Relaxed crystal structures

RuAl12 (Im-3), relaxed in r2SCAN:
{"group": "Im-3", "cell": {"a": 7.465}, "sites": [["Ru", "2a", 0, 0, 0], ["Al", "24g", 0, 0.1896, 0.307]]}

YPd4Al8 (I4/mmm), relaxed in r2SCAN:
{"group": "I4/mmm", "cell": {"a": 8.791, "c": 5.393}, "sites": [["Y", "2a", 0, 0, 0], ["Pd", "8f", 0.25, 0.25, 0.25], ["Al", "8i", 0.3484, 0, 0], ["Al", "8j", 0.2789, 0.5, 0]]}

YPd4Al8 (I4/mmm), relaxed in BEEF-vdW:
{"group": "I4/mmm", "cell": {"a": 8.857, "c": 5.464}, "sites": [["Y", "2a", 0, 0, 0], ["Pd", "8f", 0.25, 0.25, 0.25], ["Al", "8i", 0.349, 0, 0], ["Al", "8j", 0.28, 0.5, 0]]}

NbAuAl2 (P4/mmm), relaxed in r2SCAN:
{"group": "P4/mmm", "cell": {"a": 4.138, "c": 3.76}, "sites": [["Nb", "1a", 0, 0, 0], ["Au", "1c", 0.5, 0.5, 0], ["Al", "2e", 0, 0.5, 0.5]]}

NbAuAl2 (P4/mmm), relaxed in r2SCAN:
{"group": "P4/mmm", "cell": {"a": 2.88, "c": 7.877}, "sites": [["Nb", "1a", 0, 0, 0], ["Au", "1b", 0, 0, 0.5], ["Al", "2h", 0.5, 0.5, 0.257]]}

CaPtAl6 (P4/mmm), relaxed in r2SCAN:
{"group": "P4/mmm", "cell": {"a": 4.24, "c": 8.615}, "sites": [["Ca", "1a", 0, 0, 0], ["Pt", "1b", 0, 0, 0.5], ["Al", "2h", 0.5, 0.5, 0.148], ["Al", "4i", 0, 0.5, 0.3349]]}

SrAuAl6 (P4/mmm), relaxed in r2SCAN:
{"group": "P4/mmm", "cell": {"a": 4.348, "c": 8.641}, "sites": [["Sr", "1a", 0, 0, 0], ["Au", "1b", 0, 0, 0.5], ["Al", "2h", 0.5, 0.5, 0.1512], ["Al", "4i", 0, 0.5, 0.3302]]}

SrAuAl6 (P4/mmm), relaxed in OFR2:
{"group": "P4/mmm", "cell": {"a": 4.329, "c": 8.614}, "sites": [["Sr", "1a", 0, 0, 0], ["Au", "1b", 0, 0, 0.5], ["Al", "2h", 0.5, 0.5, 0.1507], ["Al", "4i", 0, 0.5, 0.3294]]}

WAl6Ge (Pm-3), relaxed in r2SCAN:
{"group": "Pm-3", "cell": {"a": 4.996}, "sites": [["W", "1a", 0, 0, 0], ["Al", "6f", 0.2443, 0, 0.5], ["Ge", "1b", 0.5, 0.5, 0.5]]}

WAl6Ge (P312), relaxed in r2SCAN:
{"group": "P312", "cell": {"a": 4.915, "c": 17.934}, "sites": [["Ge", "1a", 0, 0, 0], ["Ge", "1c", "1/3", "2/3", 0], ["Ge", "1e", "2/3", "1/3", 0], ["Al", "6l", 0.3387, 0.0051, 0.1314], ["W", "2i", "2/3", "1/3", 0.2553], ["Al", "2g", 0, 0, 0.2567], ["Al", "2h", "1/3", "2/3", 0.2534], ["Al", "6l", 0.66, -0.0012, 0.3773], ["W", "1d", "1/3", "2/3", 0.5], ["Al", "1b", 0, 0, 0.5], ["Al", "1f", "2/3", "1/3", 0.5]]}

WAl6Ge (P3), no spin, relaxed in r2SCAN:
{"group": "P3", "cell": {"a": 4.908, "c": 18.07}, "sites": [["W", "1a", 0, 0, 0], ["W", "1a", 0, 0, 0.4849], ["W", "1b", "1/3", "2/3", 0.2424], ["Al", "1a", 0, 0, 0.242], ["Al", "1b", "1/3", "2/3", 0.4875], ["Al", "1b", "1/3", "2/3", 0.9962], ["Al", "1c", "2/3", "1/3", 0.2419], ["Al", "1c", "2/3", "1/3", 0.4844], ["Al", "1c", "2/3", "1/3", 0.9992], ["Al", "3d", 0.0052, 0.3354, 0.1201], ["Al", "3d", 0.0052, 0.671, 0.3641], ["Al", "3d", 0.328, 0.3253, 0.8774], ["Al", "3d", 0.332, 0.0017, 0.6079], ["Ge", "3d", 0.003, 0.3467, 0.7527]]}
